Relaxed structures from a DFT study of HF adsorbed on bare TiC(100)

They can include metastable forms and reference structures, such as a clean host or a free molecule. Learned potentials proposed many of the starting structures, and made any amorphous part.

A slab (C52FHTi52), relaxed in r2SCAN+rVV10 with the first 52 atoms held:
106
Lattice="11.0156 0 0 0 11.0156 0 0 0 24" pbc="T T F"
C 0 0 5
Ti 2.118 0.424 5
C 4.237 0.847 5
Ti 6.355 1.271 5
C 8.473 1.695 5
Ti 10.592 2.118 5
C 1.695 2.542 5
Ti 3.813 2.966 5
C 5.931 3.389 5
Ti 8.05 3.813 5
C 10.168 4.237 5
Ti 1.271 4.66 5
C 3.389 5.084 5
Ti 5.508 5.508 5
C 7.626 5.931 5
Ti 9.745 6.355 5
C 0.847 6.779 5
Ti 2.966 7.203 5
C 5.084 7.626 5
Ti 7.203 8.05 5
C 9.321 8.473 5
Ti 0.424 8.897 5
C 2.542 9.321 5
Ti 4.66 9.745 5
C 6.779 10.168 5
Ti 8.897 10.592 5
Ti 0 0 7.16
C 2.118 0.424 7.16
Ti 4.237 0.847 7.16
C 6.355 1.271 7.16
Ti 8.473 1.695 7.16
C 10.592 2.118 7.16
Ti 1.695 2.542 7.16
C 3.813 2.966 7.16
Ti 5.931 3.389 7.16
C 8.05 3.813 7.16
Ti 10.168 4.237 7.16
C 1.271 4.66 7.16
Ti 3.389 5.084 7.16
C 5.508 5.508 7.16
Ti 7.626 5.931 7.16
C 9.745 6.355 7.16
Ti 0.847 6.779 7.16
C 2.966 7.203 7.16
Ti 5.084 7.626 7.16
C 7.203 8.05 7.16
Ti 9.321 8.473 7.16
C 0.424 8.897 7.16
Ti 2.542 9.321 7.16
C 4.66 9.745 7.16
Ti 6.779 10.168 7.16
C 8.897 10.592 7.16
C 0 0.002 9.318
Ti 2.119 0.425 9.293
C 4.237 0.848 9.319
Ti 6.355 1.271 9.294
C 8.473 1.694 9.319
Ti 10.593 2.116 9.292
C 1.696 2.541 9.318
Ti 3.813 2.965 9.293
C 5.932 3.389 9.32
Ti 8.049 3.813 9.294
C 10.168 4.239 9.324
Ti 1.272 4.667 9.301
C 3.39 5.085 9.321
Ti 5.507 5.508 9.294
C 7.627 5.932 9.323
Ti 9.752 6.357 9.307
C 0.848 6.779 9.328
Ti 2.963 7.202 9.298
C 5.084 7.626 9.321
Ti 7.201 8.049 9.294
C 9.322 8.471 9.324
Ti 0.427 8.892 9.301
C 2.543 9.321 9.32
Ti 4.66 9.744 9.294
C 6.778 10.168 9.32
Ti 8.897 10.594 9.292
Ti 0.002 -0.001 11.396
Ti 4.237 0.848 11.398
Ti 8.473 1.694 11.398
Ti 1.696 2.543 11.396
Ti 5.932 3.388 11.399
Ti 10.168 4.224 11.393
Ti 3.393 5.08 11.399
Ti 7.621 5.931 11.4
Ti 5.083 7.627 11.399
Ti 9.316 8.486 11.393
Ti 2.544 9.326 11.399
Ti 6.777 10.169 11.398
C 2.119 0.424 11.501
C 6.354 1.27 11.502
C 10.591 2.118 11.501
C 3.814 2.964 11.502
C 8.047 3.809 11.501
C 1.277 4.648 11.49
C 5.506 5.506 11.503
C 9.725 6.351 11.524
Ti 0.872 6.784 11.457
C 2.969 7.204 11.507
C 7.199 8.053 11.501
C 0.425 8.911 11.491
C 4.66 9.746 11.502
C 8.895 10.593 11.501
H 10.431 6.493 13.132
F 0.225 6.655 13.683

A slab (C52FHTi52), relaxed in r2SCAN+rVV10 with the first 52 atoms held:
106
Lattice="11.0156 0 0 0 11.0156 0 0 0 24" pbc="T T F"
C 0 0 5
Ti 2.118 0.424 5
C 4.237 0.847 5
Ti 6.355 1.271 5
C 8.473 1.695 5
Ti 10.592 2.118 5
C 1.695 2.542 5
Ti 3.813 2.966 5
C 5.931 3.389 5
Ti 8.05 3.813 5
C 10.168 4.237 5
Ti 1.271 4.66 5
C 3.389 5.084 5
Ti 5.508 5.508 5
C 7.626 5.931 5
Ti 9.745 6.355 5
C 0.847 6.779 5
Ti 2.966 7.203 5
C 5.084 7.626 5
Ti 7.203 8.05 5
C 9.321 8.473 5
Ti 0.424 8.897 5
C 2.542 9.321 5
Ti 4.66 9.745 5
C 6.779 10.168 5
Ti 8.897 10.592 5
Ti 0 0 7.16
C 2.118 0.424 7.16
Ti 4.237 0.847 7.16
C 6.355 1.271 7.16
Ti 8.473 1.695 7.16
C 10.592 2.118 7.16
Ti 1.695 2.542 7.16
C 3.813 2.966 7.16
Ti 5.931 3.389 7.16
C 8.05 3.813 7.16
Ti 10.168 4.237 7.16
C 1.271 4.66 7.16
Ti 3.389 5.084 7.16
C 5.508 5.508 7.16
Ti 7.626 5.931 7.16
C 9.745 6.355 7.16
Ti 0.847 6.779 7.16
C 2.966 7.203 7.16
Ti 5.084 7.626 7.16
C 7.203 8.05 7.16
Ti 9.321 8.473 7.16
C 0.424 8.897 7.16
Ti 2.542 9.321 7.16
C 4.66 9.745 7.16
Ti 6.779 10.168 7.16
C 8.897 10.592 7.16
C 11.013 -0.001 9.324
Ti 2.12 0.424 9.292
C 4.236 0.847 9.32
Ti 6.355 1.272 9.294
C 8.474 1.694 9.324
Ti 10.591 2.12 9.294
C 1.695 2.542 9.32
Ti 3.813 2.966 9.294
C 5.931 3.389 9.32
Ti 8.05 3.814 9.295
C 10.168 4.237 9.321
Ti 1.271 4.661 9.294
C 3.39 5.084 9.32
Ti 5.507 5.508 9.293
C 7.627 5.93 9.321
Ti 9.744 6.358 9.298
C 0.847 6.778 9.321
Ti 2.967 7.202 9.293
C 5.083 7.625 9.318
Ti 7.209 8.049 9.301
C 9.321 8.473 9.329
Ti 0.418 8.894 9.301
C 2.544 9.321 9.318
Ti 4.658 9.744 9.293
C 6.781 10.168 9.324
Ti 8.899 10.585 9.307
Ti 0.012 0.005 11.393
Ti 4.236 0.848 11.397
Ti 8.473 1.7 11.4
Ti 1.695 2.543 11.398
Ti 5.93 3.389 11.398
Ti 10.169 4.237 11.399
Ti 3.39 5.084 11.398
Ti 7.622 5.928 11.399
Ti 0.853 6.777 11.398
Ti 5.085 7.625 11.396
Ti 2.541 9.319 11.396
Ti 6.766 10.169 11.393
C 2.119 0.426 11.501
C 6.351 1.274 11.501
C 10.595 2.123 11.501
C 3.812 2.967 11.502
C 8.049 3.815 11.502
C 1.272 4.661 11.502
C 5.506 5.507 11.502
C 9.745 6.352 11.507
C 2.966 7.202 11.501
C 7.19 8.043 11.49
Ti 9.326 8.449 11.457
C 0.437 8.896 11.49
C 4.66 9.746 11.5
C 8.893 10.612 11.525
H 9.033 9.91 13.142
F 9.195 9.098 13.686

A slab (C52FHTi52), relaxed in r2SCAN+rVV10 with the first 52 atoms held:
106
Lattice="11.0156 0 0 0 11.0156 0 0 0 24" pbc="T T F"
C 0 0 5
Ti 2.118 0.424 5
C 4.237 0.847 5
Ti 6.355 1.271 5
C 8.473 1.695 5
Ti 10.592 2.118 5
C 1.695 2.542 5
Ti 3.813 2.966 5
C 5.931 3.389 5
Ti 8.05 3.813 5
C 10.168 4.237 5
Ti 1.271 4.66 5
C 3.389 5.084 5
Ti 5.508 5.508 5
C 7.626 5.931 5
Ti 9.745 6.355 5
C 0.847 6.779 5
Ti 2.966 7.203 5
C 5.084 7.626 5
Ti 7.203 8.05 5
C 9.321 8.473 5
Ti 0.424 8.897 5
C 2.542 9.321 5
Ti 4.66 9.745 5
C 6.779 10.168 5
Ti 8.897 10.592 5
Ti 0 0 7.16
C 2.118 0.424 7.16
Ti 4.237 0.847 7.16
C 6.355 1.271 7.16
Ti 8.473 1.695 7.16
C 10.592 2.118 7.16
Ti 1.695 2.542 7.16
C 3.813 2.966 7.16
Ti 5.931 3.389 7.16
C 8.05 3.813 7.16
Ti 10.168 4.237 7.16
C 1.271 4.66 7.16
Ti 3.389 5.084 7.16
C 5.508 5.508 7.16
Ti 7.626 5.931 7.16
C 9.745 6.355 7.16
Ti 0.847 6.779 7.16
C 2.966 7.203 7.16
Ti 5.084 7.626 7.16
C 7.203 8.05 7.16
Ti 9.321 8.473 7.16
C 0.424 8.897 7.16
Ti 2.542 9.321 7.16
C 4.66 9.745 7.16
Ti 6.779 10.168 7.16
C 8.897 10.592 7.16
C 0 0 9.328
Ti 2.119 0.429 9.296
C 4.237 0.849 9.318
Ti 6.354 1.272 9.293
C 8.472 1.695 9.317
Ti 10.591 2.127 9.287
C 1.696 2.543 9.316
Ti 3.812 2.967 9.292
C 5.932 3.39 9.316
Ti 8.048 3.814 9.291
C 10.171 4.24 9.325
Ti 1.268 4.681 9.312
C 3.385 5.087 9.324
Ti 5.51 5.507 9.292
C 7.622 5.929 9.313
Ti 9.766 6.357 9.315
C 0.846 6.785 9.31
Ti 2.946 7.195 9.315
C 5.089 7.626 9.314
Ti 7.195 8.045 9.289
C 9.328 8.47 9.337
Ti 0.429 8.872 9.325
C 2.537 9.316 9.337
Ti 4.667 9.744 9.287
C 6.777 10.168 9.318
Ti 8.895 10.594 9.294
Ti 11.008 0.044 11.383
Ti 4.24 0.854 11.395
Ti 8.468 1.697 11.394
Ti 1.697 2.551 11.395
Ti 5.932 3.389 11.395
Ti 10.157 4.23 11.399
Ti 3.404 5.078 11.4
Ti 7.629 5.927 11.393
Ti 5.082 7.62 11.394
Ti 9.272 8.466 11.392
Ti 2.591 9.332 11.393
Ti 6.776 10.171 11.395
C 2.127 0.429 11.495
C 6.354 1.271 11.496
C 10.588 2.117 11.496
C 3.819 2.964 11.496
C 8.047 3.806 11.496
C 1.278 4.63 11.497
C 5.51 5.501 11.496
C 9.708 6.336 11.496
C 3.007 7.199 11.495
C 7.2 8.049 11.495
C 0.421 8.916 11.544
C 4.666 9.746 11.496
C 8.889 10.596 11.496
Ti 0.858 6.73 11.694
H 0.38 8.96 12.659
F 0.831 6.849 13.511

A slab (C52FHTi52), relaxed in rev-vdW-DF2 with the first 52 atoms held:
106
Lattice="11.0101 0 0 0 11.0101 0 0 0 23.988" pbc="T T F"
C 0 0 4.997
Ti 2.117 0.424 4.997
C 4.235 0.847 4.997
Ti 6.352 1.27 4.997
C 8.469 1.694 4.997
Ti 10.587 2.117 4.997
C 1.694 2.541 4.997
Ti 3.811 2.965 4.997
C 5.928 3.387 4.997
Ti 8.046 3.811 4.997
C 10.163 4.235 4.997
Ti 1.27 4.658 4.997
C 3.387 5.082 4.997
Ti 5.505 5.505 4.997
C 7.622 5.928 4.997
Ti 9.74 6.352 4.997
C 0.847 6.776 4.997
Ti 2.965 7.199 4.997
C 5.082 7.622 4.997
Ti 7.199 8.046 4.997
C 9.316 8.469 4.997
Ti 0.424 8.893 4.997
C 2.541 9.316 4.997
Ti 4.658 9.74 4.997
C 6.776 10.163 4.997
Ti 8.893 10.587 4.997
Ti 0 0 7.156
C 2.117 0.424 7.156
Ti 4.235 0.847 7.156
C 6.352 1.27 7.156
Ti 8.469 1.694 7.156
C 10.587 2.117 7.156
Ti 1.694 2.541 7.156
C 3.811 2.965 7.156
Ti 5.928 3.387 7.156
C 8.046 3.811 7.156
Ti 10.163 4.235 7.156
C 1.27 4.658 7.156
Ti 3.387 5.082 7.156
C 5.505 5.505 7.156
Ti 7.622 5.928 7.156
C 9.74 6.352 7.156
Ti 0.847 6.776 7.156
C 2.965 7.199 7.156
Ti 5.082 7.622 7.156
C 7.199 8.046 7.156
Ti 9.316 8.469 7.156
C 0.424 8.893 7.156
Ti 2.541 9.316 7.156
C 4.658 9.74 7.156
Ti 6.776 10.163 7.156
C 8.893 10.587 7.156
C 11.008 -0.001 9.316
Ti 2.119 0.424 9.286
C 4.234 0.847 9.313
Ti 6.352 1.271 9.287
C 8.469 1.693 9.316
Ti 10.586 2.119 9.287
C 1.694 2.541 9.313
Ti 3.811 2.965 9.287
C 5.928 3.388 9.313
Ti 8.046 3.812 9.288
C 10.163 4.235 9.314
Ti 1.27 4.659 9.287
C 3.388 5.082 9.313
Ti 5.504 5.505 9.286
C 7.623 5.928 9.314
Ti 9.739 6.355 9.291
C 0.847 6.775 9.313
Ti 2.965 7.199 9.287
C 5.081 7.622 9.311
Ti 7.204 8.045 9.293
C 9.316 8.469 9.322
Ti 0.419 8.89 9.293
C 2.542 9.316 9.311
Ti 4.656 9.739 9.286
C 6.777 10.163 9.316
Ti 8.894 10.58 9.299
Ti 0.011 0.005 11.385
Ti 4.234 0.847 11.389
Ti 8.468 1.7 11.391
Ti 1.694 2.542 11.39
Ti 5.927 3.388 11.39
Ti 10.164 4.236 11.391
Ti 3.388 5.082 11.39
Ti 7.619 5.926 11.39
Ti 0.851 6.774 11.39
Ti 5.082 7.622 11.388
Ti 9.32 8.449 11.443
Ti 2.54 9.315 11.388
Ti 6.764 10.164 11.385
C 2.118 0.425 11.5
C 6.348 1.273 11.501
C 10.59 2.121 11.501
C 3.811 2.966 11.502
C 8.045 3.813 11.502
C 1.271 4.659 11.502
C 5.504 5.505 11.502
C 9.741 6.349 11.506
C 2.964 7.198 11.501
C 7.187 8.04 11.49
C 0.436 8.892 11.49
C 4.657 9.741 11.5
C 8.889 10.605 11.521
H 9.025 9.93 13.155
F 9.186 9.129 13.731

A slab (C52FHTi52), relaxed in vdW-DF2 with the first 52 atoms held:
106
Lattice="11.2415 0 0 0 11.2415 0 0 0 24.492" pbc="T T F"
C 0 0 5.103
Ti 2.161 0.433 5.103
C 4.324 0.864 5.103
Ti 6.485 1.297 5.103
C 8.647 1.73 5.103
Ti 10.809 2.161 5.103
C 1.73 2.594 5.103
Ti 3.891 3.027 5.103
C 6.053 3.459 5.103
Ti 8.215 3.891 5.103
C 10.376 4.324 5.103
Ti 1.297 4.755 5.103
C 3.459 5.188 5.103
Ti 5.621 5.621 5.103
C 7.782 6.053 5.103
Ti 9.945 6.485 5.103
C 0.864 6.918 5.103
Ti 3.027 7.351 5.103
C 5.188 7.782 5.103
Ti 7.351 8.215 5.103
C 9.512 8.647 5.103
Ti 0.433 9.079 5.103
C 2.594 9.512 5.103
Ti 4.755 9.945 5.103
C 6.918 10.376 5.103
Ti 9.079 10.809 5.103
Ti 0 0 7.307
C 2.161 0.433 7.307
Ti 4.324 0.864 7.307
C 6.485 1.297 7.307
Ti 8.647 1.73 7.307
C 10.809 2.161 7.307
Ti 1.73 2.594 7.307
C 3.891 3.027 7.307
Ti 6.053 3.459 7.307
C 8.215 3.891 7.307
Ti 10.376 4.324 7.307
C 1.297 4.755 7.307
Ti 3.459 5.188 7.307
C 5.621 5.621 7.307
Ti 7.782 6.053 7.307
C 9.945 6.485 7.307
Ti 0.864 6.918 7.307
C 3.027 7.351 7.307
Ti 5.188 7.782 7.307
C 7.351 8.215 7.307
Ti 9.512 8.647 7.307
C 0.433 9.079 7.307
Ti 2.594 9.512 7.307
C 4.755 9.945 7.307
Ti 6.918 10.376 7.307
C 9.079 10.809 7.307
C 11.239 -0.001 9.515
Ti 2.164 0.433 9.478
C 4.323 0.865 9.51
Ti 6.485 1.298 9.48
C 8.647 1.729 9.514
Ti 10.809 2.163 9.48
C 1.73 2.595 9.511
Ti 3.891 3.027 9.48
C 6.053 3.459 9.511
Ti 8.215 3.892 9.48
C 10.377 4.324 9.512
Ti 1.297 4.756 9.48
C 3.459 5.188 9.511
Ti 5.62 5.62 9.479
C 7.783 6.052 9.512
Ti 9.944 6.488 9.483
C 0.865 6.917 9.511
Ti 3.028 7.35 9.479
C 5.187 7.782 9.509
Ti 7.356 8.214 9.487
C 9.512 8.646 9.52
Ti 0.427 9.077 9.487
C 2.596 9.512 9.509
Ti 4.753 9.944 9.478
C 6.92 10.377 9.514
Ti 9.081 10.803 9.492
Ti 0.011 0.006 11.616
Ti 4.322 0.865 11.621
Ti 8.646 1.734 11.623
Ti 1.73 2.596 11.621
Ti 6.051 3.458 11.622
Ti 10.377 4.324 11.623
Ti 3.46 5.188 11.622
Ti 7.778 6.049 11.622
Ti 0.871 6.915 11.622
Ti 5.189 7.781 11.619
Ti 2.593 9.51 11.619
Ti 6.905 10.378 11.616
C 2.162 0.435 11.729
C 6.481 1.3 11.729
C 10.812 2.167 11.729
C 3.891 3.028 11.73
C 8.214 3.893 11.731
C 1.298 4.757 11.73
C 5.62 5.621 11.73
C 9.945 6.484 11.734
C 3.027 7.35 11.73
C 7.339 8.209 11.718
Ti 9.517 8.624 11.67
C 0.445 9.079 11.718
C 4.756 9.946 11.729
C 9.076 10.827 11.757
H 9.217 10.116 13.564
F 9.38 9.304 14.084

A slab (C52FHTi52), relaxed in RPBE with the first 52 atoms held:
106
Lattice="11.1137 0 0 0 11.1137 0 0 0 24.2136" pbc="T T F"
C 0 0 5.045
Ti 2.137 0.428 5.045
C 4.275 0.855 5.045
Ti 6.412 1.282 5.045
C 8.548 1.71 5.045
Ti 10.686 2.137 5.045
C 1.71 2.565 5.045
Ti 3.847 2.992 5.045
C 5.984 3.419 5.045
Ti 8.122 3.847 5.045
C 10.258 4.275 5.045
Ti 1.282 4.702 5.045
C 3.419 5.129 5.045
Ti 5.557 5.557 5.045
C 7.694 5.984 5.045
Ti 9.832 6.412 5.045
C 0.855 6.839 5.045
Ti 2.992 7.267 5.045
C 5.129 7.694 5.045
Ti 7.267 8.122 5.045
C 9.404 8.548 5.045
Ti 0.428 8.976 5.045
C 2.565 9.404 5.045
Ti 4.702 9.832 5.045
C 6.839 10.258 5.045
Ti 8.976 10.686 5.045
Ti 0 0 7.224
C 2.137 0.428 7.224
Ti 4.275 0.855 7.224
C 6.412 1.282 7.224
Ti 8.548 1.71 7.224
C 10.686 2.137 7.224
Ti 1.71 2.565 7.224
C 3.847 2.992 7.224
Ti 5.984 3.419 7.224
C 8.122 3.847 7.224
Ti 10.258 4.275 7.224
C 1.282 4.702 7.224
Ti 3.419 5.129 7.224
C 5.557 5.557 7.224
Ti 7.694 5.984 7.224
C 9.832 6.412 7.224
Ti 0.855 6.839 7.224
C 2.992 7.267 7.224
Ti 5.129 7.694 7.224
C 7.267 8.122 7.224
Ti 9.404 8.548 7.224
C 0.428 8.976 7.224
Ti 2.565 9.404 7.224
C 4.702 9.832 7.224
Ti 6.839 10.258 7.224
C 8.976 10.686 7.224
C -0.001 0 9.404
Ti 2.138 0.428 9.374
C 4.274 0.855 9.401
Ti 6.411 1.282 9.376
C 8.549 1.709 9.404
Ti 10.686 2.138 9.376
C 1.71 2.565 9.401
Ti 3.847 2.992 9.374
C 5.984 3.42 9.401
Ti 8.121 3.848 9.374
C 10.259 4.275 9.401
Ti 1.282 4.702 9.374
C 3.419 5.129 9.401
Ti 5.556 5.556 9.374
C 7.694 5.984 9.401
Ti 9.832 6.411 9.374
C 0.855 6.839 9.401
Ti 2.992 7.266 9.374
C 5.129 7.694 9.401
Ti 7.266 8.121 9.376
C 9.404 8.55 9.404
Ti 0.428 8.976 9.376
C 2.565 9.404 9.401
Ti 4.701 9.831 9.374
C 6.84 10.259 9.404
Ti 8.976 10.686 9.38
Ti 0.007 0.001 11.496
Ti 4.274 0.856 11.494
Ti 8.547 1.717 11.496
Ti 1.71 2.566 11.494
Ti 5.983 3.42 11.494
Ti 10.259 4.275 11.494
Ti 3.42 5.129 11.494
Ti 7.693 5.984 11.494
Ti 0.856 6.839 11.494
Ti 5.129 7.693 11.494
Ti 9.405 8.542 11.496
Ti 2.565 9.403 11.494
Ti 6.832 10.257 11.496
C 2.138 0.428 11.613
C 6.409 1.284 11.611
C 10.688 2.14 11.611
C 3.847 2.993 11.614
C 8.121 3.848 11.613
C 1.283 4.702 11.614
C 5.556 5.557 11.614
C 9.832 6.411 11.613
C 2.992 7.266 11.614
C 7.264 8.119 11.611
C 0.43 8.974 11.611
C 4.701 9.831 11.613
C 8.976 10.686 11.63
H 8.973 10.705 13.549
F 8.969 10.723 14.512

A slab (C52FHTi52), relaxed in rev-vdW-DF2 with the first 52 atoms held:
106
Lattice="11.0101 0 0 0 11.0101 0 0 0 23.988" pbc="T T F"
C 0 0 4.997
Ti 2.117 0.424 4.997
C 4.235 0.847 4.997
Ti 6.352 1.27 4.997
C 8.469 1.694 4.997
Ti 10.587 2.117 4.997
C 1.694 2.541 4.997
Ti 3.811 2.965 4.997
C 5.928 3.387 4.997
Ti 8.046 3.811 4.997
C 10.163 4.235 4.997
Ti 1.27 4.658 4.997
C 3.387 5.082 4.997
Ti 5.505 5.505 4.997
C 7.622 5.928 4.997
Ti 9.74 6.352 4.997
C 0.847 6.776 4.997
Ti 2.965 7.199 4.997
C 5.082 7.622 4.997
Ti 7.199 8.046 4.997
C 9.316 8.469 4.997
Ti 0.424 8.893 4.997
C 2.541 9.316 4.997
Ti 4.658 9.74 4.997
C 6.776 10.163 4.997
Ti 8.893 10.587 4.997
Ti 0 0 7.156
C 2.117 0.424 7.156
Ti 4.235 0.847 7.156
C 6.352 1.27 7.156
Ti 8.469 1.694 7.156
C 10.587 2.117 7.156
Ti 1.694 2.541 7.156
C 3.811 2.965 7.156
Ti 5.928 3.387 7.156
C 8.046 3.811 7.156
Ti 10.163 4.235 7.156
C 1.27 4.658 7.156
Ti 3.387 5.082 7.156
C 5.505 5.505 7.156
Ti 7.622 5.928 7.156
C 9.74 6.352 7.156
Ti 0.847 6.776 7.156
C 2.965 7.199 7.156
Ti 5.082 7.622 7.156
C 7.199 8.046 7.156
Ti 9.316 8.469 7.156
C 0.424 8.893 7.156
Ti 2.541 9.316 7.156
C 4.658 9.74 7.156
Ti 6.776 10.163 7.156
C 8.893 10.587 7.156
Ti 7.2 8.039 9.212
C 0.003 0.006 9.313
Ti 2.119 0.428 9.281
C 4.231 0.846 9.309
Ti 6.343 1.279 9.274
C 8.469 1.692 9.311
Ti 10.589 2.117 9.283
C 1.694 2.542 9.308
Ti 3.806 2.963 9.283
C 5.925 3.381 9.313
Ti 8.045 3.798 9.281
C 10.162 4.231 9.332
Ti 1.272 4.654 9.287
C 3.389 5.077 9.311
Ti 5.51 5.501 9.3
C 7.62 5.936 9.338
Ti 9.721 6.347 9.337
C 0.858 6.777 9.325
Ti 2.966 7.197 9.269
C 5.093 7.623 9.34
Ti 0.44 8.902 9.281
C 2.541 9.321 9.313
Ti 4.656 9.741 9.293
C 6.776 10.153 9.335
Ti 8.892 10.594 9.29
C 9.309 8.469 9.357
Ti 0.021 0.032 11.386
Ti 4.214 0.85 11.382
Ti 8.467 1.691 11.377
Ti 1.701 2.54 11.381
Ti 5.894 3.35 11.384
Ti 10.181 4.164 11.404
Ti 3.386 5.058 11.386
Ti 0.938 6.778 11.369
Ti 4.966 7.605 11.39
Ti 9.444 8.581 11.406
Ti 2.542 9.34 11.383
Ti 6.74 10.281 11.381
C 2.12 0.428 11.501
C 6.35 1.253 11.498
C 10.588 2.125 11.496
C 3.806 2.958 11.499
C 8.025 3.763 11.496
C 1.274 4.657 11.506
C 5.497 5.497 11.522
Ti 7.581 5.743 11.467
C 2.985 7.204 11.503
C 0.427 8.906 11.498
C 4.66 9.738 11.511
C 8.9 10.569 11.518
C 9.802 6.382 11.572
F 7.167 8.089 11.6
C 9.151 6.245 12.769
H 9.575 6.301 13.783

A slab (C52FHTi52), relaxed in vdW-DF2 with the first 52 atoms held:
106
Lattice="11.2415 0 0 0 11.2415 0 0 0 24.492" pbc="T T F"
C 0 0 5.103
Ti 2.161 0.433 5.103
C 4.324 0.864 5.103
Ti 6.485 1.297 5.103
C 8.647 1.73 5.103
Ti 10.809 2.161 5.103
C 1.73 2.594 5.103
Ti 3.891 3.027 5.103
C 6.053 3.459 5.103
Ti 8.215 3.891 5.103
C 10.376 4.324 5.103
Ti 1.297 4.755 5.103
C 3.459 5.188 5.103
Ti 5.621 5.621 5.103
C 7.782 6.053 5.103
Ti 9.945 6.485 5.103
C 0.864 6.918 5.103
Ti 3.027 7.351 5.103
C 5.188 7.782 5.103
Ti 7.351 8.215 5.103
C 9.512 8.647 5.103
Ti 0.433 9.079 5.103
C 2.594 9.512 5.103
Ti 4.755 9.945 5.103
C 6.918 10.376 5.103
Ti 9.079 10.809 5.103
Ti 0 0 7.307
C 2.161 0.433 7.307
Ti 4.324 0.864 7.307
C 6.485 1.297 7.307
Ti 8.647 1.73 7.307
C 10.809 2.161 7.307
Ti 1.73 2.594 7.307
C 3.891 3.027 7.307
Ti 6.053 3.459 7.307
C 8.215 3.891 7.307
Ti 10.376 4.324 7.307
C 1.297 4.755 7.307
Ti 3.459 5.188 7.307
C 5.621 5.621 7.307
Ti 7.782 6.053 7.307
C 9.945 6.485 7.307
Ti 0.864 6.918 7.307
C 3.027 7.351 7.307
Ti 5.188 7.782 7.307
C 7.351 8.215 7.307
Ti 9.512 8.647 7.307
C 0.433 9.079 7.307
Ti 2.594 9.512 7.307
C 4.755 9.945 7.307
Ti 6.918 10.376 7.307
C 9.079 10.809 7.307
Ti 7.353 8.204 9.396
C 0.003 0.012 9.509
Ti 2.165 0.439 9.466
C 4.319 0.863 9.504
Ti 6.474 1.306 9.458
C 8.648 1.728 9.51
Ti 10.814 2.16 9.467
C 1.732 2.596 9.503
Ti 3.886 3.026 9.467
C 6.049 3.449 9.51
Ti 8.216 3.879 9.472
C 10.375 4.327 9.539
Ti 1.297 4.755 9.48
C 3.462 5.184 9.509
Ti 5.627 5.617 9.492
C 7.787 6.065 9.544
Ti 9.918 6.481 9.497
C 0.871 6.919 9.529
Ti 3.028 7.346 9.454
C 5.2 7.782 9.542
Ti 0.452 9.089 9.472
C 2.594 9.517 9.51
Ti 4.755 9.944 9.484
C 6.919 10.366 9.536
Ti 9.078 10.818 9.478
C 9.503 8.643 9.568
Ti 0.032 0.05 11.613
Ti 4.295 0.865 11.609
Ti 8.647 1.729 11.606
Ti 1.747 2.595 11.607
Ti 6.009 3.404 11.611
Ti 10.412 4.229 11.639
Ti 3.462 5.153 11.617
Ti 0.976 6.92 11.605
Ti 5.046 7.763 11.629
Ti 9.669 8.799 11.649
Ti 2.594 9.548 11.612
Ti 6.872 10.515 11.616
C 2.165 0.439 11.731
C 6.483 1.278 11.728
C 10.811 2.178 11.727
C 3.886 3.02 11.729
C 8.191 3.84 11.731
C 1.303 4.756 11.732
Ti 7.709 5.825 11.719
C 3.048 7.358 11.745
C 0.441 9.106 11.725
C 4.762 9.941 11.744
C 5.613 5.612 11.762
F 7.319 8.268 11.818
C 9.091 10.793 11.756
C 10.041 6.537 11.974
C 9.273 6.384 13.072
H 9.579 6.459 14.117

A slab (C52FHTi52), relaxed in RPBE with the first 52 atoms held:
106
Lattice="11.1137 0 0 0 11.1137 0 0 0 24.2136" pbc="T T F"
C 0 0 5.045
Ti 2.137 0.428 5.045
C 4.275 0.855 5.045
Ti 6.412 1.282 5.045
C 8.548 1.71 5.045
Ti 10.686 2.137 5.045
C 1.71 2.565 5.045
Ti 3.847 2.992 5.045
C 5.984 3.419 5.045
Ti 8.122 3.847 5.045
C 10.258 4.275 5.045
Ti 1.282 4.702 5.045
C 3.419 5.129 5.045
Ti 5.557 5.557 5.045
C 7.694 5.984 5.045
Ti 9.832 6.412 5.045
C 0.855 6.839 5.045
Ti 2.992 7.267 5.045
C 5.129 7.694 5.045
Ti 7.267 8.122 5.045
C 9.404 8.548 5.045
Ti 0.428 8.976 5.045
C 2.565 9.404 5.045
Ti 4.702 9.832 5.045
C 6.839 10.258 5.045
Ti 8.976 10.686 5.045
Ti 0 0 7.224
C 2.137 0.428 7.224
Ti 4.275 0.855 7.224
C 6.412 1.282 7.224
Ti 8.548 1.71 7.224
C 10.686 2.137 7.224
Ti 1.71 2.565 7.224
C 3.847 2.992 7.224
Ti 5.984 3.419 7.224
C 8.122 3.847 7.224
Ti 10.258 4.275 7.224
C 1.282 4.702 7.224
Ti 3.419 5.129 7.224
C 5.557 5.557 7.224
Ti 7.694 5.984 7.224
C 9.832 6.412 7.224
Ti 0.855 6.839 7.224
C 2.992 7.267 7.224
Ti 5.129 7.694 7.224
C 7.267 8.122 7.224
Ti 9.404 8.548 7.224
C 0.428 8.976 7.224
Ti 2.565 9.404 7.224
C 4.702 9.832 7.224
Ti 6.839 10.258 7.224
C 8.976 10.686 7.224
Ti 7.268 8.113 9.287
C 0.004 0.009 9.398
Ti 2.139 0.434 9.364
C 4.271 0.855 9.394
Ti 6.402 1.292 9.358
C 8.549 1.708 9.398
Ti 10.689 2.136 9.366
C 1.711 2.567 9.393
Ti 3.841 2.991 9.366
C 5.98 3.412 9.4
Ti 8.121 3.833 9.368
C 10.257 4.274 9.423
Ti 1.283 4.7 9.374
C 3.421 5.125 9.397
Ti 5.562 5.554 9.389
C 7.695 5.995 9.432
Ti 9.808 6.408 9.413
C 0.863 6.841 9.414
Ti 2.993 7.264 9.353
C 5.143 7.695 9.432
Ti 0.447 8.986 9.367
C 2.565 9.409 9.399
Ti 4.701 9.832 9.381
C 6.841 10.246 9.426
Ti 8.975 10.693 9.377
C 9.394 8.546 9.454
Ti 0.027 0.041 11.485
Ti 4.25 0.857 11.482
Ti 8.549 1.706 11.478
Ti 1.721 2.565 11.481
Ti 5.944 3.375 11.484
Ti 10.285 4.192 11.507
Ti 3.419 5.101 11.487
Ti 0.955 6.843 11.472
Ti 5 7.675 11.498
Ti 9.55 8.681 11.516
Ti 2.567 9.434 11.484
Ti 6.798 10.387 11.487
C 2.14 0.435 11.612
C 6.409 1.264 11.61
C 10.688 2.148 11.608
C 3.84 2.986 11.61
C 8.099 3.792 11.609
C 1.286 4.701 11.614
C 5.546 5.544 11.637
Ti 7.643 5.773 11.583
C 3.014 7.273 11.621
C 0.435 8.997 11.608
C 4.7 9.833 11.622
C 8.99 10.672 11.632
C 9.914 6.451 11.769
F 7.225 8.185 11.815
C 9.197 6.249 12.919
H 9.571 6.299 13.952
